Relaxed structures from a DFT study of these cases:
- an O vacancy near the interface of amorphous Al2O3 on amorphous In3GaZn2O8
- an O vacancy with added N near the interface of amorphous Al2O3 on amorphous In3GaZn2O8

They can include metastable forms and reference structures, such as a clean host or a free molecule. Learned potentials proposed many of the starting structures, and made any amorphous part.

A periodic cell (Al52Ga10In30NO157Zn20, charge +1), relaxed in r2SCAN:
270
Lattice="11 0 0 0 11 0 0 0 26.1985" pbc="T T T"
O 0.609 10.2 0.059
In 8.852 3.092 0.196
O 7.468 9.371 0.2
In 2.161 3.255 0.323
Zn 3.55 0.406 0.713
Zn 6.857 0.155 0.755
N 5.462 7.271 0.87
O 5.023 5.818 0.994
In 3.456 7.778 1.01
O 1.307 7.81 1.103
O 5.982 3.005 1.151
Ga 6.564 4.816 1.162
O 8.451 4.869 1.173
In 9.123 8.826 1.294
In 0.319 6.018 1.562
O 3.216 9.823 1.758
O 3.215 1.999 1.916
O 9.178 2.022 1.894
Zn 0.059 2.099 1.892
Zn 1.233 9.802 1.935
O 0.966 3.916 2.18
O 9.624 7.117 2.397
O 5.903 10.995 2.43
O 8.861 10.285 2.725
O 0.883 0.61 2.821
In 5.33 1.98 2.804
Zn 8.601 5.479 3.062
O 6.675 5.626 3.087
O 3.792 7.253 3.052
Zn 4.577 5.387 3.264
Ga 2.418 1.427 3.536
In 4.33 9.397 3.53
Zn 8.893 2.609 3.662
O 0.739 6.423 3.676
O 0.283 9.259 3.682
Ga 10.222 10.802 3.886
O 7.162 1.88 4.044
O 4.898 3.597 3.968
Ga 10.356 7.613 4.176
In 7.244 10.63 4.215
O 3.764 0.387 4.277
O 9.662 4.324 4.276
In 0.898 4.369 4.276
O 6.136 8.868 4.325
Zn 2.489 7.015 4.449
O 10.116 1.425 4.721
O 2.932 5.183 4.729
In 6.637 6.899 4.803
O 1.842 2.526 4.89
O 8.694 7.301 4.981
O 3.038 8.717 5.25
Zn 1.281 9.44 5.437
In 6.29 3.133 5.512
O 9.037 10.149 5.53
O 7.168 5.059 5.903
O 0.014 8 5.969
O 6.463 0.332 6.081
Zn 4.481 0.575 6.08
O 5.173 6.833 6.327
In 2.958 4.01 6.404
In 9.364 4.444 6.398
O 0.724 4.804 6.382
Zn 1.033 1.631 6.455
O 4.539 2.5 6.538
In 9.118 1.013 6.551
O 7.954 2.795 6.817
In 9.058 8.294 6.878
O 0.968 10.701 6.854
Zn 0.593 6.532 7.136
In 3.998 8.268 7.147
O 10.456 2.54 7.256
Zn 5.928 5.427 7.398
O 4.338 10.317 7.645
O 9.588 6.161 7.652
O 2.124 2.603 7.805
O 1.929 7.801 7.896
O 7.288 8.62 7.943
In 6.53 10.659 8.05
O 4.159 4.688 8.141
Ga 0.972 9.472 8.219
O 8.459 0.509 8.472
In 4.054 2.477 8.669
O 10.248 8.978 8.725
In 7.725 2.734 8.923
O 5.956 1.614 8.952
O 6.841 4.787 9.016
In 0.387 2.988 9.097
Zn 8.681 5.541 9.273
O 4.473 8.01 9.261
O 9.428 3.769 9.768
Zn 2.318 7.518 9.845
O 1.878 9.631 9.829
In 6.619 8.084 9.878
In 4.034 10.092 9.869
O 3.358 1.062 10.075
O 10.937 1.173 10.083
In 4.815 5.2 10.102
O 6.19 10.13 10.176
Ga 10.191 8.01 10.329
In 9.221 0.106 10.351
O 1.808 3.739 10.397
O 8.547 7.142 10.405
Zn 1.565 0.4 10.637
O 0.572 6.892 10.647
O 4.636 3.243 10.714
Zn 5.899 1.631 10.95
O 7.915 1.679 10.958
O 3.218 6.317 11.084
O 6.03 6.49 11.194
Ga 2.997 2.733 11.535
O 9.86 9.479 11.507
In 9.149 3.033 11.919
In 1.43 5.3 11.86
O 3.75 9.555 11.995
Zn 7.857 6.421 12.166
O 2.042 1.306 12.287
In 4.505 7.502 12.305
O 10.795 4.061 12.463
O 7.905 4.575 12.64
O 5.251 1.244 12.704
O 6.254 8.599 12.691
O 2.881 4.053 12.834
Zn 5.504 10.364 12.813
O 9.969 1.384 13.214
Ga 9.911 8.961 13.298
O 8.699 7.565 13.516
Ga 0.786 1.464 13.569
In 2.431 9.502 13.602
O 0.611 8.384 13.705
O 3.368 7.577 13.981
O 0.944 5.657 14.09
Ga 5.869 2.073 14.194
Al 10.929 4.259 14.193
O 5.648 3.916 14.26
Al 7.479 4.245 14.315
Zn 3.81 4.499 14.347
O 7.688 2.44 14.44
O 1.252 10.963 14.528
In 7.131 8.556 14.575
O 0.856 2.874 14.736
O 6.356 10.515 14.657
O 9.368 9.942 14.798
Al 0.731 7.127 14.947
O 9.414 4.521 15.087
In 9.124 1.097 15.184
O 7.242 5.736 15.362
O 3.043 9.454 15.682
Al 3.612 7.7 15.817
O 5.219 1.617 15.918
O 4.001 5.815 15.853
O 10.19 7.299 15.86
O 5.584 7.73 15.902
Al 8.928 6.038 15.961
O 2.951 3.571 16.245
O 1.896 6.972 16.228
Al 1.776 10.571 16.217
Al 6.125 0.117 16.272
Al 9.731 9.003 16.303
Al 5.711 5.902 16.364
Al 1.173 2.678 16.504
Al 2.326 5.248 16.622
O 8.047 8.48 16.608
O 10.334 2.096 16.694
O 7.809 0.433 16.781
O 2.021 1.18 16.836
Al 4.486 2.921 16.917
O 0.241 9.793 16.901
O 0.581 4.378 17.002
O 5.67 4.236 17.208
Al 9.72 3.65 17.338
Al 6.479 8.327 17.45
O 5.459 9.908 17.358
O 8.849 5.244 17.549
O 7.984 2.955 17.776
O 3.826 7.829 17.804
O 6.557 6.464 17.936
Al 7.208 4.524 18.083
O 2.533 10.318 18.2
Al 7.869 1.303 18.315
Al 4.037 9.482 18.292
O 4.135 2.083 18.409
O 2.486 5.37 18.375
Al 0.778 9.71 18.637
Al 2.48 1.187 18.674
O 1.361 2.633 18.728
Al 2.634 7.041 18.834
Al 1.058 4.441 19.023
O 6.413 0.686 19.143
O 1.242 8.064 19.068
O 10.138 3.576 19.163
O 6.762 8.624 19.2
O 10.081 9.197 19.22
O 9.259 0.984 19.369
O 0.726 0.29 19.545
Al 10.828 1.933 19.503
O 0.009 5.813 19.535
Al 7.15 6.898 19.64
O 7.439 4.806 19.841
Al 10.592 7.54 19.831
Al 4.994 1.621 19.91
Al 9.356 5.115 19.93
O 8.864 6.894 19.966
O 4.463 9.472 20.083
Al 6.316 10.078 20.237
Al 9.422 10.445 20.239
O 3.282 0.973 20.38
O 3.39 6.872 20.416
O 1.853 4.356 20.777
O 5.867 6.48 20.807
O 5.822 2.932 20.89
O 7.91 10.265 21.04
Al 6.048 4.741 21.248
Al 4.742 7.853 21.184
O 0.383 2.01 21.253
O 5.494 0.451 21.374
Al 0.896 0.294 21.468
Al 2.918 5.577 21.502
O 0.063 7.613 21.54
O 2.018 9.916 21.522
Al 3.727 10.568 21.458
O 9.674 4.777 21.678
O 10.35 10.506 21.722
O 6.075 8.842 21.866
Al 1.368 3.204 22.013
Al 6.329 1.817 22.224
O 4.316 4.689 22.158
Al 0.093 5.93 22.305
Al 1.657 8.261 22.333
O 3.593 8.315 22.522
O 1.857 6.432 22.607
Al 7.469 9.517 22.569
O 8.052 2.168 22.705
O 7.099 4.821 22.735
Al 8.633 3.9 22.833
O 2.755 2.548 22.925
O 0.698 4.261 23.186
O 3.886 10.966 23.303
O 1.016 0.537 23.439
O 8.882 8.863 23.385
Al 10.356 9.948 23.367
Al 4.09 3.556 23.526
O 6.942 10.938 23.586
O 5.479 2.427 23.653
Al 2.635 1.047 23.843
O 0.666 8.848 23.801
O 10.233 6.227 23.874
Al 8.251 1.058 24.133
O 5.005 6.411 24.125
Al 4.072 7.848 24.148
Al 6.509 5.611 24.252
Al 5.302 10.736 24.344
O 9.761 0.247 24.475
O 9.351 3.794 24.458
Al 9.197 7.482 24.467
Al 10.854 4.715 24.612
O 5.316 9.034 24.756
O 7.549 6.968 24.855
O 2.708 8.095 25.219
Al 0.437 0.702 25.282
O 3.908 3.479 25.303
O 6.613 4.293 25.381
O 2.306 1.171 25.55
O 7.522 1.656 25.606
Al 5.707 2.675 25.569
Al 0.948 8.533 25.586
O 5.154 0.756 25.789
Al 6.435 8.071 25.781
O 10.136 7.993 25.856
O 0.87 5.004 25.987
O 0.08 2.27 26.076

A periodic cell (Al52Ga10In30NO157Zn20, charge +2, net moment 1 μB), relaxed in r2SCAN:
270
Lattice="11 0 0 0 11 0 0 0 26.1985" pbc="T T T"
O 0.597 10.212 0.071
In 8.941 3.049 0.2
In 2.167 3.266 0.327
O 7.333 9.206 0.272
N 5.804 6.58 0.594
Zn 6.768 0.027 0.738
Zn 3.526 0.39 0.726
O 4.54 6.109 0.682
O 5.968 3.207 1.148
Ga 6.723 4.949 1.064
In 3.223 7.685 1.087
O 1.146 7.791 1.122
O 8.613 4.851 1.201
In 9.074 8.791 1.293
In 0.161 5.949 1.533
O 3.211 9.752 1.716
O 3.25 1.995 1.917
O 9.207 1.996 1.919
Zn 0.085 2.093 1.93
Zn 1.204 9.833 1.942
O 0.964 3.915 2.176
O 5.842 -0.001 2.436
O 9.551 7.099 2.431
In 5.417 2.028 2.724
O 8.838 10.26 2.721
O 0.913 0.611 2.831
O 6.579 5.625 3.032
O 3.924 7.276 3.009
Zn 8.542 5.45 3.143
Ga 2.447 1.447 3.544
Zn 4.623 5.25 3.519
In 4.319 9.421 3.542
O 0.746 6.418 3.633
Zn 8.938 2.584 3.689
O 0.271 9.254 3.684
Ga 10.195 10.777 3.893
O 7.208 1.842 4.001
O 4.888 3.427 4.079
Ga 10.357 7.596 4.17
In 7.231 10.64 4.236
O 3.652 0.302 4.332
O 9.672 4.314 4.298
In 0.91 4.382 4.273
O 6.153 8.859 4.281
Zn 2.514 7.007 4.363
O 10.147 1.39 4.746
O 3 5.186 4.679
In 6.634 6.9 4.822
O 1.852 2.55 4.886
O 8.691 7.229 4.99
O 3.023 8.664 5.237
Zn 1.284 9.43 5.444
O 8.998 10.142 5.544
In 6.283 2.896 5.597
O 7.124 4.949 5.837
O 10.998 7.986 5.954
O 6.364 0.39 6.056
Zn 4.36 0.527 6.117
O 5.163 6.782 6.3
In 2.948 4.018 6.417
In 9.283 4.416 6.397
O 0.863 4.832 6.365
Zn 1.061 1.65 6.458
In 9.236 0.974 6.623
O 4.464 2.447 6.586
O 0.909 10.705 6.848
O 7.969 2.716 6.851
In 9.058 8.273 6.879
Zn 0.589 6.526 7.134
In 3.981 8.208 7.144
O 10.475 2.607 7.236
Zn 5.925 5.347 7.354
O 9.594 6.109 7.636
O 4.321 10.255 7.641
O 2.1 2.593 7.843
O 1.915 7.803 7.896
O 7.263 8.61 7.884
In 6.521 10.665 8.023
O 4.156 4.682 8.128
Ga 0.959 9.477 8.228
O 8.46 0.475 8.493
In 4.029 2.464 8.696
O 10.243 8.937 8.706
O 5.951 1.606 8.952
In 7.718 2.722 8.958
O 6.847 4.774 8.992
In 0.377 2.994 9.118
O 4.477 7.95 9.239
Zn 8.689 5.522 9.283
O 9.421 3.753 9.803
In 6.616 8.058 9.829
O 1.87 9.617 9.833
Zn 2.281 7.508 9.851
In 4.035 10.043 9.859
O 10.953 1.124 10.008
O 3.394 1.018 10.081
In 4.79 5.219 10.083
O 6.187 10.097 10.14
Ga 10.174 8.011 10.333
In 9.216 0.129 10.398
O 1.785 3.758 10.421
O 8.534 7.135 10.39
Zn 1.588 0.409 10.624
O 4.612 3.255 10.71
O 0.545 6.884 10.658
Zn 5.855 1.606 10.943
O 7.894 1.687 10.982
O 3.198 6.322 11.087
O 6.025 6.485 11.181
O 9.849 9.476 11.511
Ga 2.983 2.775 11.56
In 1.402 5.315 11.891
In 9.113 3.049 11.97
O 3.753 9.539 11.987
Zn 7.836 6.449 12.172
O 2.031 1.338 12.27
In 4.506 7.488 12.307
O 10.767 4.071 12.51
O 5.245 1.235 12.708
O 7.91 4.614 12.695
O 6.251 8.587 12.705
Zn 5.494 10.352 12.82
O 2.872 4.084 12.854
O 9.967 1.374 13.204
Ga 9.91 8.963 13.305
O 8.699 7.569 13.528
Ga 0.785 1.473 13.565
In 2.432 9.489 13.59
O 0.608 8.381 13.707
O 3.368 7.572 13.982
O 0.938 5.661 14.12
Ga 5.873 2.06 14.194
Al 10.926 4.263 14.24
O 5.635 3.905 14.278
Al 7.442 4.249 14.345
O 7.696 2.448 14.429
Zn 3.804 4.507 14.368
O 1.26 10.963 14.503
In 7.134 8.569 14.583
O 0.855 2.867 14.749
O 6.354 10.526 14.659
O 9.363 9.949 14.802
Al 0.731 7.138 14.963
In 9.135 1.104 15.19
O 9.441 4.497 15.213
O 7.245 5.727 15.402
O 3.057 9.465 15.67
Al 3.615 7.712 15.816
O 5.228 1.627 15.924
O 4.001 5.83 15.862
O 10.193 7.31 15.877
O 5.589 7.742 15.911
Al 8.922 6.066 16.007
O 2.956 3.585 16.246
O 1.902 6.995 16.238
Al 1.784 10.578 16.19
Al 6.126 0.126 16.275
Al 9.732 9.014 16.308
Al 5.702 5.919 16.387
Al 1.189 2.685 16.52
Al 2.326 5.266 16.623
O 8.053 8.474 16.619
O 10.346 2.097 16.712
O 7.811 0.442 16.782
O 2.038 1.179 16.818
Al 4.49 2.934 16.915
O 0.253 9.799 16.881
O 0.596 4.402 16.996
O 5.662 4.254 17.228
Al 9.726 3.693 17.27
O 5.471 9.922 17.374
Al 6.481 8.341 17.46
O 8.86 5.286 17.607
O 7.989 2.983 17.738
O 3.839 7.84 17.813
O 6.551 6.484 17.955
Al 7.209 4.54 18.085
O 2.543 10.32 18.2
Al 7.869 1.336 18.299
Al 4.046 9.49 18.299
O 4.13 2.09 18.402
O 2.492 5.386 18.376
Al 2.482 1.187 18.65
Al 0.785 9.71 18.61
O 1.371 2.644 18.69
Al 2.648 7.051 18.842
Al 1.075 4.448 19.021
O 10.15 3.598 19.126
O 1.244 8.069 19.068
O 6.415 0.727 19.151
O 6.768 8.646 19.217
O 10.081 9.211 19.201
O 9.255 1.002 19.353
Al 10.822 1.951 19.446
O 0.731 0.305 19.492
O 0.047 5.812 19.62
Al 7.157 6.92 19.647
O 7.428 4.806 19.844
Al 10.594 7.556 19.828
Al 4.979 1.645 19.904
Al 9.36 5.115 19.899
O 8.874 6.896 19.952
O 4.473 9.491 20.099
Al 6.316 10.115 20.23
Al 9.411 10.46 20.218
O 3.268 0.986 20.377
O 3.417 6.881 20.422
O 1.934 4.332 20.758
O 5.886 6.506 20.834
O 5.77 2.967 20.902
O 7.902 10.3 21.037
O 0.4 2.021 21.208
Al 6.067 4.76 21.229
Al 4.752 7.877 21.204
Al 0.908 0.307 21.371
O 5.487 0.478 21.382
Al 2.935 5.587 21.509
O 0.039 7.656 21.537
O 2.02 9.935 21.52
Al 3.731 10.593 21.458
O 9.667 4.766 21.656
O 10.362 10.545 21.682
O 6.066 8.868 21.921
Al 1.387 3.202 21.981
Al 6.31 1.853 22.218
Al 0.085 5.935 22.237
O 4.333 4.761 22.271
Al 1.623 8.275 22.318
O 3.568 8.32 22.535
O 1.838 6.447 22.568
Al 7.486 9.554 22.567
O 8.03 2.162 22.715
O 7.117 4.813 22.699
Al 8.65 3.885 22.82
O 2.744 2.517 22.92
O 0.711 4.263 23.146
O 3.869 10.965 23.316
O 8.926 8.947 23.356
Al 10.414 10.059 23.352
O 0.963 0.508 23.464
Al 4.072 3.52 23.532
O 6.925 10.916 23.646
O 5.469 2.41 23.669
Al 2.587 1.02 23.84
O 10.274 6.248 23.83
O 0.654 8.862 23.804
Al 8.213 1.072 24.163
Al 6.573 5.64 24.181
O 5.199 6.694 24.235
Al 4.008 7.944 24.174
O 9.367 3.803 24.448
Al 9.265 7.54 24.38
Al 5.274 10.789 24.382
O 9.736 0.29 24.508
Al 10.871 4.738 24.567
O 7.645 6.979 24.75
O 5.174 9.117 24.935
Al 0.417 0.716 25.313
O 3.908 3.513 25.304
O 6.628 4.331 25.319
O 2.655 8.07 25.276
O 2.297 1.177 25.552
O 7.502 1.69 25.64
Al 5.728 2.73 25.581
Al 6.383 7.965 25.595
Al 0.882 8.545 25.594
O 5.15 0.81 25.835
O 10.092 8.023 25.839
O 0.859 5.001 25.971
O 0.085 2.279 26.104

A periodic cell (Al52Ga10In30NO157Zn20, net moment 1 μB), relaxed in r2SCAN:
270
Lattice="11 0 0 0 11 0 0 0 26.1985" pbc="T T T"
N 5.347 6.951 0.111
O 0.308 10.077 0.19
In 8.245 3.511 0.347
O 7.586 9.492 0.297
In 2.49 3.657 0.669
Zn 3.621 0.304 0.755
Ga 5.62 5.153 1.028
O 9.211 5.154 0.978
Zn 7.456 0.395 1.102
In 3.37 7.415 1.1
O 1.257 7.705 1.124
In 9.434 9.04 1.105
O 5.941 3.207 1.165
In 0.086 5.958 1.436
O 3.747 5.152 1.469
O 9.029 2.113 1.661
Zn 10.943 2.271 1.672
O 3.243 9.661 1.735
O 3.246 1.989 1.915
Zn 1.308 9.775 1.966
O 0.921 3.873 2.259
O 5.946 0.133 2.361
O 9.441 7.425 2.4
O 8.844 10.518 2.536
O 0.807 0.716 2.639
O 6.469 5.789 2.616
Zn 8.401 5.704 2.672
In 5.289 2.07 2.794
O 3.919 7.253 3.129
Zn 4.089 5.166 3.436
Ga 2.307 1.491 3.486
Zn 8.83 2.725 3.507
O 0.572 6.449 3.592
O 0.209 9.362 3.621
In 4.24 9.425 3.575
Ga 10.23 10.981 3.695
O 7.136 1.966 3.947
O 9.387 4.507 3.974
Ga 10.196 7.664 4.115
O 3.618 0.385 4.244
O 4.724 3.52 4.183
O 6.129 8.918 4.178
In 7.21 10.701 4.162
In 0.619 4.368 4.313
Zn 2.3 7.087 4.303
O 10.032 1.562 4.582
In 6.405 6.891 4.569
O 2.629 5.256 4.819
O 1.778 2.545 4.899
O 8.53 7.146 5.01
O 2.931 8.694 5.208
Zn 1.163 9.447 5.378
O 8.961 10.215 5.426
In 6.298 2.897 5.623
O 6.837 5.009 5.646
O 10.854 8.049 5.894
O 6.38 0.472 6.007
Zn 4.328 0.489 6.051
In 8.942 4.998 6.051
In 3.131 3.886 6.214
O 5.126 6.919 6.25
O 0.084 4.822 6.286
In 9.139 1.093 6.459
Zn 1.188 1.564 6.543
O 4.513 2.363 6.607
O 8.115 2.982 6.751
In 8.91 8.417 6.832
O 1.184 10.63 6.851
Zn 0.387 6.532 7.09
In 3.874 8.246 7.134
Zn 5.86 5.488 7.31
O 10.618 1.972 7.522
O 4.298 10.291 7.61
O 2.119 2.829 7.75
O 9.367 6.421 7.651
O 1.782 7.74 7.88
O 7.185 8.74 7.944
In 6.433 10.755 8.027
O 4.172 4.707 8.066
Ga 0.938 9.459 8.224
O 8.367 0.553 8.365
In 4.002 2.536 8.702
O 10.177 9.148 8.787
O 5.951 1.709 8.924
In 7.78 2.782 8.858
O 6.829 4.835 8.906
In 0.374 3.024 9.102
O 4.385 8.011 9.24
Zn 8.646 5.6 9.25
O 9.446 3.856 9.726
Zn 2.279 7.49 9.829
O 1.817 9.647 9.847
In 6.575 8.136 9.879
In 3.955 10.102 9.869
O 3.254 1.076 10.002
In 4.819 5.216 10.041
In 9.265 0.07 10.17
O 6.085 10.18 10.193
Ga 10.164 8.048 10.344
O 10.843 1.357 10.403
O 1.813 3.745 10.41
O 8.512 7.193 10.419
O 0.533 6.9 10.642
Zn 1.486 0.438 10.659
O 4.628 3.258 10.719
Zn 5.961 1.669 10.929
O 7.957 1.681 10.881
O 3.206 6.306 11.071
O 6.03 6.482 11.169
O 9.874 9.51 11.528
Ga 2.994 2.753 11.557
In 9.256 2.952 11.861
In 1.424 5.309 11.87
O 3.748 9.527 11.999
Zn 7.878 6.384 12.155
O 2.107 1.29 12.317
In 4.504 7.472 12.298
O 10.824 4.04 12.493
O 5.314 1.223 12.682
O 7.997 4.54 12.676
O 6.261 8.568 12.697
Zn 5.546 10.342 12.741
O 2.893 4.073 12.851
O 10.023 1.404 13.308
Ga 9.937 8.949 13.299
O 8.719 7.548 13.523
Ga 0.845 1.442 13.598
In 2.469 9.47 13.629
O 0.637 8.374 13.75
O 3.407 7.539 14.005
O 0.945 5.652 14.088
Ga 5.899 2.008 14.207
Al 10.977 4.221 14.222
O 5.657 3.863 14.26
Al 7.464 4.191 14.308
Zn 3.828 4.467 14.372
O 7.703 2.409 14.498
In 7.16 8.546 14.576
O 1.323 10.947 14.565
O 6.369 10.493 14.666
O 0.955 2.865 14.752
O 9.406 9.914 14.821
Al 0.77 7.1 14.977
In 9.17 1.076 15.217
O 9.532 4.441 15.252
O 7.301 5.66 15.399
O 3.094 9.406 15.719
Al 3.655 7.653 15.838
O 5.256 1.576 15.945
O 4.056 5.782 15.889
O 10.228 7.261 15.891
O 5.637 7.692 15.933
Al 8.976 5.996 16.015
Al 1.837 10.537 16.245
Al 6.166 0.078 16.292
O 3.023 3.539 16.276
O 1.944 6.925 16.253
Al 9.776 8.968 16.314
Al 5.765 5.868 16.398
Al 1.251 2.647 16.511
O 8.092 8.451 16.629
O 10.418 2.055 16.712
Al 2.392 5.213 16.682
O 7.852 0.395 16.798
O 2.087 1.147 16.869
Al 4.549 2.886 16.945
O 0.302 9.74 16.921
O 0.683 4.34 17.034
O 5.725 4.205 17.243
Al 9.791 3.641 17.28
O 5.513 9.87 17.4
Al 6.537 8.292 17.48
O 8.901 5.229 17.626
O 8.047 2.93 17.77
O 3.881 7.768 17.874
O 6.607 6.437 17.974
Al 7.262 4.484 18.118
O 2.601 10.278 18.224
Al 7.934 1.282 18.317
Al 4.091 9.426 18.329
O 4.197 2.061 18.445
O 2.572 5.32 18.441
Al 2.544 1.153 18.694
Al 0.839 9.646 18.651
O 1.446 2.599 18.787
Al 2.702 6.985 18.931
Al 1.115 4.397 19.049
O 10.212 3.529 19.127
O 6.474 0.695 19.157
O 1.327 8.034 19.153
O 6.817 8.596 19.24
O 10.143 9.126 19.241
O 9.33 0.93 19.352
O 0.068 5.79 19.45
O 0.793 0.23 19.543
Al 10.888 1.893 19.501
Al 7.21 6.868 19.68
O 7.472 4.774 19.881
Al 9.439 5.071 19.876
Al 10.66 7.476 19.888
Al 5.056 1.63 19.951
O 8.921 6.845 20.01
O 4.525 9.429 20.138
Al 6.378 10.076 20.246
Al 9.48 10.395 20.233
O 3.321 0.952 20.404
O 3.403 6.836 20.548
O 1.885 4.341 20.913
O 5.917 6.467 20.867
O 5.812 2.949 20.982
O 7.963 10.271 21.039
O 0.448 1.929 21.248
Al 6.151 4.726 21.305
Al 4.805 7.843 21.258
Al 0.976 0.21 21.436
O 5.556 0.454 21.363
Al 3.806 10.583 21.462
O 9.815 4.667 21.579
O 0.124 7.47 21.607
O 2.123 9.826 21.573
Al 2.925 5.569 21.678
O 10.425 10.425 21.699
O 6.136 8.857 21.967
Al 1.366 3.121 22.078
Al 6.472 1.774 22.277
O 4.372 4.784 22.413
Al 1.665 8.164 22.401
Al 0.069 5.774 22.479
Al 7.531 9.645 22.625
O 8.122 2.379 22.659
O 3.662 8.124 22.655
O 7.147 4.953 22.833
O 1.818 6.325 22.82
O 2.756 2.436 23.006
Al 8.811 4.167 22.958
O 0.594 4.051 23.32
O 3.973 10.912 23.285
O 1.011 0.434 23.407
O 8.944 8.953 23.432
Al 10.426 10.043 23.397
O 7.042 0.166 23.529
Al 4.107 3.436 23.551
O 5.536 2.394 23.674
O 9.751 5.904 23.705
O 0.685 8.825 23.84
Al 2.642 0.87 23.885
Al 8.482 1.516 24.213
Al 6.564 5.752 24.308
Al 9.23 7.422 24.346
Al 4.088 8.127 24.319
Al 5.429 10.937 24.35
O 9.805 0.362 24.519
O 9.312 3.384 24.574
O 4.991 6.598 24.805
O 7.529 7.16 24.768
O 5.425 9.215 24.785
Al 0.043 3.83 24.962
Al 0.493 0.614 25.346
O 3.978 3.455 25.317
O 2.732 8.217 25.363
O 6.561 4.49 25.499
O 2.301 0.644 25.558
O 7.43 1.77 25.639
Al 5.649 2.586 25.606
Al 0.937 8.443 25.619
O 5.066 0.856 25.785
O 10.207 7.772 25.753
Al 6.581 8.304 25.776
O 0.379 2.317 25.893
O 0.993 4.931 25.961
